Relaxed structures from a DFT study of an O vacancy near the interface of amorphous HfO2 on amorphous InGa3Zn2O8

They can include metastable forms and reference structures, such as a clean host or a free molecule. Learned potentials proposed many of the starting structures, and made any amorphous part.

A reaction's end (Ga30HHf40In10O159Zn20, charge +1), relaxed in HSE06:
260
Lattice="11 0 0 0 11 0 0 0 25.96" pbc="T T T"
H 8.097 3.349 0.033
O 6.354 8.282 0.097
Ga 0.871 4.875 0.171
O 0.739 1.37 0.407
Ga 1.802 9.314 0.601
O 4.292 10.963 0.608
O 4.545 5.732 0.718
O 0.531 8.005 0.787
O 3.468 8.449 0.908
O 10.231 5.848 0.983
Zn 4.825 1.812 1.081
O 7.741 10.304 1.148
In 9.872 2.47 1.241
Zn 7.604 1.219 1.31
O 1.83 5.499 1.652
O 7.207 5.775 1.746
Zn 7.001 7.833 1.908
In 9.729 9.85 1.884
O 1.007 10.336 1.941
O 6.285 2.651 2.113
Ga 4.495 9.792 2.104
Ga 1.438 1.244 2.187
O 3.179 1.998 2.215
Zn 5.699 4.546 2.173
Ga 0.532 6.757 2.264
O 8.913 7.911 2.328
O 0.635 3.019 2.43
In 3.47 6.751 2.482
O 9.524 0.828 2.582
Ga 8.912 5.608 2.591
Zn 2.6 3.808 2.745
O 9.052 3.756 2.801
O 5.214 8.063 2.884
O 5.685 0.06 2.971
O 1.738 7.851 3.11
O 4.195 4.905 3.38
O 3.295 10.142 3.451
O 10.598 5.862 3.583
Zn 7.597 2.795 3.675
Zn 4.023 0.963 3.773
Ga 1.476 9.63 3.76
Ga 0.079 4.073 3.9
O 10.346 9.597 4.022
O 1.209 0.724 4.11
O 8.165 6.122 4.294
Ga 6.735 10.699 4.389
In 9.055 7.99 4.526
In 10.124 0.769 4.594
O 1.845 4.299 4.569
O 7.099 8.934 4.645
Ga 5.46 7.916 4.742
O 8.015 1 4.922
O 3.461 6.888 4.896
O 6.571 3.624 5.04
O 10.307 2.926 5.106
Ga 3.408 5.051 5.185
O 3.682 1.992 5.296
Ga 7.22 5.218 5.55
O 1.615 9.275 5.609
O 5.914 6.472 5.731
O 5.865 0.232 5.938
In 1.915 1.275 6.051
Ga 2.766 8.01 6.147
Zn 5.082 2.939 6.164
O 4.573 8.698 6.339
O 9.722 7.914 6.485
O 10.829 0.321 6.6
Zn 0.038 9.303 6.732
Ga 7.42 1.067 6.754
O 4.068 4.544 6.847
Ga 10.475 3.41 6.855
Ga 4.744 10.387 7.096
O 7.958 5.186 7.261
O 10.55 5.158 7.321
O 3.037 0.013 7.397
O 1.077 2.649 7.361
Zn 5.656 7.234 7.435
O 6.337 2.325 7.553
O 9.114 2.341 7.609
Ga 9.129 6.613 7.635
O 2.059 7.426 7.733
O 8.319 10.764 7.773
Ga 9.908 0.667 8.216
O 7.407 7.643 8.243
Zn 0.935 5.903 8.309
O 5.803 10.415 8.576
In 7.698 3.61 8.675
O 0.433 9.812 8.687
Ga 4.218 4.673 8.782
Ga 7.454 9.418 8.845
O 4.553 6.659 8.907
Ga 2.221 10.347 8.915
Zn 1.804 2.657 9.059
Zn 5.495 1.527 9.172
O 3.8 2.874 9.169
O 10.205 6.909 9.229
Ga 2.865 7.395 9.465
O 6.028 4.641 9.565
O 2.387 5.462 9.617
O 3.479 9.182 9.587
O 1.987 0.78 10.002
Ga 10.732 8.7 10.024
O 9.916 0.998 10.051
O 7.187 2.066 10.093
O 8.951 9.337 10.121
In 6.338 6.645 10.193
O 8.869 4.17 10.455
O 6.428 8.841 10.473
O 1.355 7.839 10.609
Ga 9.561 5.877 10.688
Ga 4.871 9.88 10.693
O 4.872 0.696 10.778
O 1.118 3.154 10.778
Ga 8.311 0.944 11.012
Zn 0.502 0.462 11.147
In 3.371 1.993 11.208
O 8.154 6.869 11.179
Ga 1.853 4.807 11.415
Zn 7.257 3.486 11.573
O 3.543 4.013 11.709
O 10.985 5.34 11.695
Ga 7.954 8.82 11.667
O 0.101 9.612 11.848
O 5.112 6.667 11.877
In 10.291 3.146 12.023
O 7.694 10.697 12.206
O 4.522 9.362 12.399
O 8.385 2.103 12.503
Ga 4.746 5.052 12.526
Ga 1.153 8.05 12.491
O 0.032 1.304 12.848
O 2.118 6.336 12.822
O 2.868 0.973 12.941
O 6.228 4.096 13.001
Zn 5.706 8.055 13.194
O 1.3 3.759 13.343
O 10.608 7.431 13.409
O 7.604 8.267 13.357
Zn 10.395 10.416 13.463
Zn 3.458 10.225 13.631
O 9.719 4.205 13.797
Hf 0.252 5.541 13.859
Hf 7.436 0.801 14.08
Hf 1.618 1.992 14.083
O 2.124 8.622 14.061
O 4.294 5.241 14.367
Zn 8.941 7.512 14.507
O 5.765 2.015 14.721
Hf 3.187 6.922 14.697
O 8.926 10.677 14.728
O 4.931 7.931 14.975
Hf 5.697 3.999 15.059
O 0.489 10.703 15.082
O 8.52 2.132 15.328
O 6.128 10.605 15.284
O 1.663 5.687 15.354
O 3.103 2.497 15.483
O 3.289 10.596 15.53
O 7.287 5.044 15.618
O 10.071 5.955 15.606
O 0.503 2.101 15.774
Hf 9.108 4.106 15.773
Hf 9.963 0.826 16.1
Hf 4.615 0.975 16.095
O 7.973 7.918 16.133
Hf 1.586 9.433 16.148
Hf 6.171 8.837 16.424
O 2.727 7.658 16.604
O 0.008 8.095 16.727
O 10.954 4.083 17.003
Hf 1.851 2.975 17.134
O 5.406 3.923 17.068
Hf 0.676 6.184 17.056
O 10.066 10.367 17.514
O 5.916 1.16 17.631
O 5.505 7.133 17.556
O 8.455 4.242 17.704
Hf 9.133 8.475 17.731
Hf 6.844 5.554 17.824
O 3.476 1.837 17.869
O 9.532 1.806 17.887
O 4.941 9.647 17.95
O 7.471 9.654 17.929
O 2.13 10.088 17.899
O 2.164 4.807 17.999
Hf 3.707 8.017 18.43
O 1.038 1.811 18.584
O 8.251 6.81 18.656
Hf 5.244 2.788 18.812
Hf 10.084 3.616 18.857
O 10.774 5.731 18.893
O 1.68 7.48 18.989
Hf 6.37 10.883 19.213
Hf 10.03 0.39 19.259
Hf 2.618 0.492 19.291
O 6.136 4.654 19.481
O 10.149 8.409 19.542
O 3.844 6.369 19.65
O 6.882 2.034 19.797
Hf 1.779 5.587 19.909
O 4.564 0.911 19.997
O 3.246 9.361 20.097
O 8.329 10.767 20.126
O 8.872 4.507 20.22
O 0.743 10.755 20.157
O 0.708 3.884 20.339
O 4.116 3.43 20.411
Hf 9.48 6.499 20.4
O 9.807 2.065 20.471
Hf 0.996 8.745 20.482
O 6.12 9.741 20.968
O 2.284 1.57 21.141
Hf 7.59 3.301 21.172
Hf 4.702 5.289 21.193
O 0.422 6.797 21.256
O 8.05 7.674 21.282
Hf 0.491 2.287 21.532
O 2.645 5.596 21.751
Hf 8.089 9.609 21.809
Hf 4.359 9.041 21.867
O 10.214 9.498 21.942
Hf 4.093 1.98 21.965
O 6.602 4.871 22
O 5.28 7.164 21.984
O 2.272 8.458 22.18
O 6.14 2.123 22.417
O 9.15 5.693 22.402
O 4.2 10.956 22.549
O 4.201 3.942 22.897
Hf 7.233 6.635 22.876
O 8.545 2.907 22.963
O 0.367 3.497 23.108
Hf 1.617 6.779 23.068
O 0.362 0.946 23.271
O 7.215 8.613 23.484
O 8.613 10.765 23.543
Hf 10.62 10.135 23.744
Hf 9.643 4.418 23.858
O 0.273 8.187 23.945
O 3.082 1.69 23.995
O 4.346 8.941 24.042
Hf 6.9 2.157 24.203
O 5.786 5.965 24.434
O 3.109 6.384 24.406
O 0.311 5.798 24.51
Hf 3.8 10.843 24.572
O 6.189 0.344 24.704
Hf 1.22 2.219 24.674
O 8.521 6.373 24.671
Hf 4.123 4.487 24.776
O 1.895 10.214 24.964
Hf 7.456 9.823 25.136
O 7.917 3.871 25.177
O 5.37 2.944 25.322
O 2.312 3.851 25.422
Hf 10.166 7.34 25.399
Hf 4.621 7.45 25.368
O 10.651 3.541 25.534
O 9.534 9.333 25.473
Zn 7.12 5.617 25.828
